Relaxed structures from a DFT study of C on O's site in a stack of monoclinic HfO2(010) between Pt(111) electrodes

They can include metastable forms and reference structures, such as a clean host or a free molecule. Learned potentials proposed many of the starting structures, and made any amorphous part.

A periodic cell (CHf56O111Pt80), relaxed in r2SCAN:
248
Lattice="10.9768 0 0 3.1423 9.7328 0 -0.1696 0.1661 30.4492" pbc="T T T"
Pt 7.569 2.143 0.046
Pt 10.305 2.273 0.042
Pt 6.251 4.551 0.002
Pt 11.861 4.723 -0.002
Pt 10.582 7.2 0.042
Pt 6.672 9.622 0.017
Pt 9.354 9.575 0.048
Pt 9.071 4.764 0.05
Pt 5.154 7.092 0.114
Pt 12.013 9.525 0.058
Pt 3.816 9.613 0.119
Pt 2.376 7.13 0.184
Pt 2.215 3.871 2.241
Pt 3.492 1.426 2.263
Pt 0.746 1.466 2.321
Pt 4.953 3.835 2.253
Pt 7.708 3.831 2.315
Pt 10.452 3.869 2.314
Pt 3.732 6.266 2.314
Pt 6.474 6.266 2.308
Pt 5.177 8.758 2.326
Pt 6.194 1.409 2.374
Pt 8.963 1.408 2.406
Pt 9.194 6.286 2.373
Pt 11.937 6.31 2.392
Pt 7.922 8.713 2.396
Pt 13.408 8.731 2.43
Pt 10.649 8.734 2.461
Pt 3.582 2.988 4.521
Pt 4.84 0.549 4.65
Pt 2.105 0.559 4.621
Pt 6.335 2.983 4.592
Pt 9.083 2.995 4.615
Pt 11.821 2.998 4.593
Pt 2.368 5.43 4.587
Pt 5.078 5.43 4.572
Pt 7.811 5.442 4.612
Pt 10.587 5.456 4.631
Pt 6.523 7.863 4.622
Pt 10.345 0.544 4.686
Pt 7.602 0.552 4.733
Pt 3.81 7.869 4.681
Pt 9.288 7.865 4.703
Pt 12.053 7.86 4.712
Pt 4.935 2.12 6.841
Pt 3.716 4.588 6.818
Pt 11.934 4.595 6.843
Pt 2.209 2.111 6.88
Pt 7.741 2.143 6.941
Pt 10.441 2.098 6.908
Pt 6.513 4.574 6.852
Pt 9.213 4.607 6.857
Pt 5.2 7.006 6.916
Pt 6.605 9.38 6.947
Pt 2.455 7.021 6.976
Pt 7.943 6.998 6.957
Pt 10.638 7.032 7.018
Pt 3.877 9.425 7.008
Pt 9.348 9.446 7.016
Pt 12.114 9.421 7.05
Pt 2.373 3.788 9.047
Pt 5.102 3.773 9.03
Pt 3.521 1.223 9.141
Pt 10.605 3.654 9.095
Pt 6.319 1.32 9.165
Pt 3.809 6.237 9.236
Pt 12.03 6.191 9.226
Pt 0.735 1.133 9.253
Pt 7.84 3.693 9.318
Pt 6.537 6.097 9.26
Pt 7.919 8.395 9.31
Pt 10.652 8.539 9.339
Pt 9.019 1.195 9.532
Pt 5.202 8.545 9.503
Pt 13.431 8.546 9.513
Pt 9.321 5.998 9.774
C 9.31 4.101 10.603
O 6.414 1.846 11.123
O 2.205 3.881 11.058
O 3.592 1.102 11.176
O 0.831 1.499 11.298
O 4.123 6.236 11.28
O 7.745 8.134 11.443
O 10.296 8.889 11.414
Hf 11.288 3.376 11.742
Hf 6.082 6.54 11.852
Hf 12.361 8.819 11.915
Hf 5.327 0.362 11.978
Hf 2.085 0.156 12.201
Hf 8.063 2.37 12.229
Hf 9.532 7.072 12.248
Hf 3.425 4.695 12.404
O 11.662 7.168 12.742
O 5.506 4.832 12.825
O 10.021 2.488 13.022
O 2.991 9.041 13.211
O 8.522 0.545 13.278
O 7.709 6.539 13.349
O 5.387 7.912 13.26
O 3.796 0.201 13.384
O 1.416 4.127 13.384
O 10.046 5.454 13.438
O 6.209 1.64 13.482
O 3.836 3.077 13.565
O 7.723 3.681 13.668
O 9.247 8.64 13.658
O 1.457 1.269 13.777
O 3.018 6.07 13.795
Hf 10.434 1.057 14.411
Hf 5.699 3.461 14.415
Hf 11.933 5.893 14.406
Hf 7.28 8.328 14.516
Hf 3.819 7.629 14.811
Hf 6.992 0.325 14.95
Hf 2.311 2.739 14.93
Hf 8.544 5.152 14.862
O 12.761 7.511 15.424
O 6.493 5.021 15.516
O 11.234 2.556 15.584
O 8.191 9.776 15.712
O 8.88 0.846 15.873
O 10.459 5.708 15.931
O 5.731 8.136 15.882
O 6.542 2.093 16.034
O 4.208 3.287 16.005
O 1.828 4.535 15.989
O 8.114 6.922 16.001
O 3.403 9.376 15.959
O 8.865 3.781 16.35
O 10.473 8.606 16.348
O 2.634 1.328 16.366
O 4.133 6.27 16.357
Hf 10.9 3.923 17.032
Hf 6.174 6.342 17.031
Hf 12.473 8.776 17.008
Hf 4.636 1.489 17.074
Hf 8.078 2.275 17.495
Hf 3.365 4.701 17.465
Hf 9.648 7.105 17.476
Hf 4.938 9.547 17.468
O 10.087 2.394 18.147
O 5.388 4.83 18.142
O 11.697 7.221 18.098
O 6.945 9.688 18.174
O 1.464 4.101 18.501
O 7.728 6.542 18.511
O 3.032 8.97 18.488
O 8.51 0.447 18.555
O 6.166 1.675 18.555
O 3.814 2.896 18.609
O 10.083 5.322 18.595
O 5.375 7.753 18.57
O 1.467 1.166 18.944
O 7.733 3.615 18.964
O 3.045 6.026 18.979
O 9.339 8.452 18.976
Hf 10.42 1.022 19.615
Hf 5.711 3.477 19.641
Hf 11.992 5.896 19.624
Hf 7.295 8.327 19.631
Hf 6.978 0.273 20.065
Hf 2.282 2.686 20.061
Hf 8.552 5.143 20.082
Hf 3.844 7.571 20.055
O 4.962 0.128 20.736
O 11.242 2.541 20.725
O 6.524 5 20.744
O 12.781 7.452 20.712
O 8.881 0.835 21.076
O 4.187 3.279 21.107
O 10.457 5.733 21.103
O 5.76 8.139 21.087
O 6.522 2.056 21.235
O 1.82 4.488 21.161
O 8.106 6.924 21.208
O 3.41 9.368 21.169
O 2.639 1.327 21.545
O 8.895 3.745 21.508
O 4.171 6.218 21.538
O 10.426 8.676 21.592
Hf 4.647 1.481 22.246
Hf 10.887 3.905 22.196
Hf 6.188 6.364 22.226
Hf 12.471 8.798 22.218
Hf 3.348 4.668 22.625
Hf 4.95 9.537 22.647
Hf 8.069 2.226 22.682
Hf 9.654 7.146 22.676
O 10.097 2.377 23.32
O 5.344 4.848 23.34
O 11.679 7.259 23.338
O 7.018 9.66 23.35
O 3.801 2.886 23.712
O 1.441 4.082 23.691
O 10.074 5.315 23.698
O 7.744 6.611 23.727
O 5.382 7.743 23.717
O 3.034 8.931 23.665
O 8.501 0.442 23.757
O 6.173 1.634 23.834
O 7.681 3.679 23.998
O 1.515 1.134 24.137
O 2.989 6.024 24.097
O 9.42 8.403 24.327
Hf 10.436 0.997 24.782
Hf 5.681 3.468 24.783
Hf 11.967 5.859 24.772
Hf 7.357 8.38 24.861
Hf 8.517 5.17 25.156
Hf 3.886 7.495 25.181
Hf 2.314 2.693 25.274
Hf 7.053 0.242 25.443
O 6.555 4.975 25.85
O 11.287 2.437 25.949
O 8.18 9.836 26.047
O 12.863 7.205 26.122
O 8.938 0.716 26.2
O 4.211 3.133 26.2
O 10.362 5.69 26.171
O 5.762 8.125 26.181
O 3.43 9.229 26.237
O 8.915 3.561 26.315
O 1.754 4.431 26.354
O 4.247 6.048 26.633
O 8.088 6.897 26.592
O 6.565 2.027 26.712
O 2.609 1.348 26.777
O 10.598 8.536 27.068
Hf 10.7 3.8 27.316
Hf 6.2 6.302 27.406
Hf 4.571 1.532 27.459
Hf 12.677 8.967 27.479
Hf 5.01 9.428 27.74
Hf 2.624 5.634 27.802
Hf 9.803 6.833 27.906
Hf 7.773 3.172 27.991
O 6.325 4.571 28.395
O 8.948 4.963 28.374
O 11.504 5.436 28.369
O 6.915 9.624 28.448
O 9.712 2.477 28.475
O 2.221 7.387 28.608
O 5.075 7.533 28.562
O 3.245 9.861 28.572
Pt 4.708 2.369 30.114
Pt 3.401 4.76 30.185
Pt 1.972 2.444 30.334
Pt 7.734 7.334 30.424

A periodic cell (CHf56O111Pt80), relaxed in r2SCAN:
248
Lattice="10.9768 0 0 3.1423 9.7328 0 -0.1696 0.1661 30.4492" pbc="T T T"
Pt 10.316 2.297 0.05
Pt 9.081 4.788 0.046
Pt 10.585 7.224 0.039
Pt 6.678 9.638 0.007
Pt 9.362 9.6 0.019
Pt 12.02 9.556 0.048
Pt 7.578 2.17 0.056
Pt 5.163 7.12 0.105
Pt 3.82 9.643 0.121
Pt 2.369 7.16 0.187
Pt 2.202 3.897 2.229
Pt 4.945 3.85 2.236
Pt 3.489 1.446 2.254
Pt 0.746 1.487 2.323
Pt 7.707 3.848 2.319
Pt 10.444 3.886 2.327
Pt 3.729 6.291 2.308
Pt 6.473 6.283 2.282
Pt 9.192 6.301 2.348
Pt 5.176 8.779 2.323
Pt 6.189 1.425 2.356
Pt 8.968 1.439 2.431
Pt 11.929 6.343 2.374
Pt 7.925 8.723 2.358
Pt 10.658 8.77 2.446
Pt 13.407 8.763 2.441
Pt 3.577 3.006 4.513
Pt 5.067 5.448 4.538
Pt 2.103 0.587 4.619
Pt 4.837 0.562 4.621
Pt 6.329 2.99 4.575
Pt 11.814 3.017 4.6
Pt 2.353 5.456 4.559
Pt 7.825 5.46 4.584
Pt 10.584 5.471 4.621
Pt 6.528 7.879 4.594
Pt 7.599 0.574 4.724
Pt 10.34 0.584 4.724
Pt 9.078 3.025 4.663
Pt 3.811 7.894 4.674
Pt 9.291 7.887 4.66
Pt 12.055 7.892 4.715
Pt 4.952 2.141 6.84
Pt 3.73 4.607 6.795
Pt 6.51 4.591 6.777
Pt 11.949 4.641 6.834
Pt 2.215 2.157 6.878
Pt 9.198 4.612 6.925
Pt 5.209 7.045 6.886
Pt 7.952 7.007 6.902
Pt 6.622 9.419 6.925
Pt 7.749 2.199 6.966
Pt 10.438 2.176 6.975
Pt 2.478 7.064 6.963
Pt 10.649 7.051 6.97
Pt 3.884 9.473 6.988
Pt 9.362 9.464 6.986
Pt 12.116 9.478 7.078
Pt 5.173 3.789 9.02
Pt 2.452 3.868 9.039
Pt 3.556 1.282 9.145
Pt 6.335 1.352 9.139
Pt 0.755 1.271 9.208
Pt 10.706 3.874 9.178
Pt 6.607 6.192 9.151
Pt 12.127 6.296 9.218
Pt 3.838 6.352 9.223
Pt 7.958 8.51 9.274
Pt 10.785 8.708 9.317
Pt 5.224 8.647 9.472
Pt 13.493 8.683 9.527
Pt 9.009 1.423 9.568
Pt 9.477 6.272 9.551
C 6.579 4.455 10.072
Pt 8.382 3.955 10.247
O 6.383 1.771 11.12
O 2.271 3.852 11.058
O 3.59 1.055 11.183
O 0.881 1.447 11.269
O 4.189 6.188 11.261
O 7.75 8.06 11.431
O 10.311 8.86 11.418
Hf 11.377 3.291 11.701
Hf 6.12 6.484 11.883
Hf 12.37 8.767 11.916
Hf 5.316 0.294 11.978
Hf 2.088 0.096 12.213
Hf 9.543 7.014 12.201
Hf 7.973 2.259 12.34
Hf 3.453 4.681 12.425
O 11.676 7.103 12.706
O 5.503 4.84 12.923
O 9.994 2.461 12.953
O 3.023 9.022 13.192
O 8.534 0.448 13.333
O 5.402 7.851 13.261
O 3.789 0.15 13.392
O 1.429 4.098 13.373
O 10.043 5.414 13.426
O 7.721 6.49 13.358
O 6.195 1.587 13.495
O 3.843 3.049 13.579
O 9.253 8.583 13.656
O 1.449 1.266 13.754
O 7.713 3.603 13.771
O 3.008 6.06 13.789
Hf 10.431 1.047 14.392
Hf 11.928 5.858 14.395
Hf 5.696 3.433 14.468
Hf 7.291 8.281 14.527
Hf 3.816 7.603 14.818
Hf 2.309 2.717 14.929
Hf 8.55 5.121 14.871
Hf 6.987 0.27 14.967
O 12.752 7.493 15.414
O 11.22 2.545 15.564
O 6.494 4.997 15.552
O 8.185 9.738 15.719
O 8.878 0.828 15.883
O 10.458 5.682 15.927
O 5.728 8.111 15.886
O 3.401 9.359 15.949
O 6.532 2.051 16.05
O 4.204 3.263 16.026
O 1.827 4.51 15.986
O 8.115 6.894 16.014
O 2.627 1.305 16.364
O 8.866 3.766 16.376
O 4.124 6.25 16.363
O 10.473 8.575 16.363
Hf 10.899 3.9 17.036
Hf 6.171 6.325 17.048
Hf 12.476 8.755 17.007
Hf 4.631 1.459 17.086
Hf 8.077 2.25 17.501
Hf 3.359 4.68 17.475
Hf 9.647 7.076 17.49
Hf 4.932 9.526 17.47
O 10.091 2.368 18.147
O 11.7 7.198 18.1
O 5.378 4.814 18.156
O 6.939 9.664 18.179
O 1.464 4.083 18.503
O 7.725 6.521 18.522
O 3.032 8.952 18.485
O 8.509 0.424 18.562
O 6.162 1.654 18.564
O 3.811 2.872 18.616
O 10.084 5.299 18.6
O 5.371 7.735 18.578
O 1.467 1.145 18.948
O 7.731 3.591 18.973
O 3.043 6.009 18.987
O 9.337 8.431 18.982
Hf 10.419 1.003 19.621
Hf 5.709 3.459 19.65
Hf 11.992 5.88 19.631
Hf 7.294 8.309 19.642
Hf 6.976 0.257 20.07
Hf 2.279 2.668 20.067
Hf 8.548 5.123 20.088
Hf 3.841 7.555 20.061
O 4.96 0.113 20.741
O 11.238 2.526 20.727
O 12.777 7.44 20.716
O 6.523 4.984 20.752
O 8.879 0.823 21.08
O 4.184 3.265 21.112
O 10.454 5.72 21.106
O 5.758 8.126 21.093
O 6.519 2.04 21.24
O 1.817 4.472 21.165
O 8.103 6.909 21.213
O 3.408 9.353 21.171
O 2.636 1.313 21.549
O 8.894 3.731 21.514
O 4.169 6.204 21.542
O 10.424 8.663 21.597
Hf 10.885 3.893 22.2
Hf 6.185 6.351 22.233
Hf 12.469 8.787 22.223
Hf 4.645 1.469 22.253
Hf 3.346 4.657 22.632
Hf 8.066 2.215 22.688
Hf 9.651 7.135 22.681
Hf 4.947 9.527 22.655
O 10.094 2.367 23.324
O 5.341 4.838 23.346
O 11.676 7.25 23.342
O 7.014 9.65 23.354
O 3.799 2.875 23.716
O 1.438 4.076 23.695
O 10.071 5.305 23.7
O 7.741 6.604 23.73
O 5.378 7.731 23.72
O 3.032 8.925 23.669
O 8.499 0.431 23.762
O 6.171 1.627 23.837
O 7.679 3.672 24
O 1.512 1.127 24.141
O 2.987 6.017 24.101
O 9.418 8.396 24.329
Hf 10.434 0.992 24.789
Hf 5.681 3.461 24.791
Hf 11.964 5.854 24.778
Hf 7.355 8.372 24.867
Hf 8.513 5.164 25.159
Hf 3.881 7.49 25.187
Hf 2.309 2.692 25.277
Hf 7.05 0.236 25.445
O 6.555 4.972 25.855
O 11.284 2.436 25.952
O 8.178 9.834 26.047
O 12.86 7.199 26.128
O 8.933 0.719 26.205
O 4.207 3.135 26.203
O 10.355 5.691 26.17
O 5.756 8.126 26.181
O 3.421 9.227 26.241
O 8.917 3.555 26.314
O 1.749 4.43 26.36
O 4.247 6.045 26.636
O 8.082 6.9 26.587
O 6.562 2.028 26.708
O 2.607 1.349 26.775
O 10.595 8.537 27.068
Hf 10.7 3.807 27.318
Hf 6.199 6.306 27.413
Hf 4.57 1.534 27.457
Hf 12.67 8.975 27.492
Hf 5.002 9.434 27.737
Hf 2.621 5.642 27.803
Hf 9.79 6.839 27.909
Hf 7.775 3.17 27.988
O 6.325 4.568 28.391
O 8.949 4.96 28.366
O 11.498 5.456 28.365
O 6.909 9.629 28.442
O 9.714 2.486 28.482
O 2.234 7.399 28.611
O 5.061 7.541 28.554
O 3.244 9.877 28.573
Pt 4.714 2.389 30.107
Pt 3.411 4.784 30.186
Pt 1.982 2.465 30.327
Pt 6.09 4.749 30.44
Pt 11.704 4.909 30.434
Pt 7.741 7.348 30.372
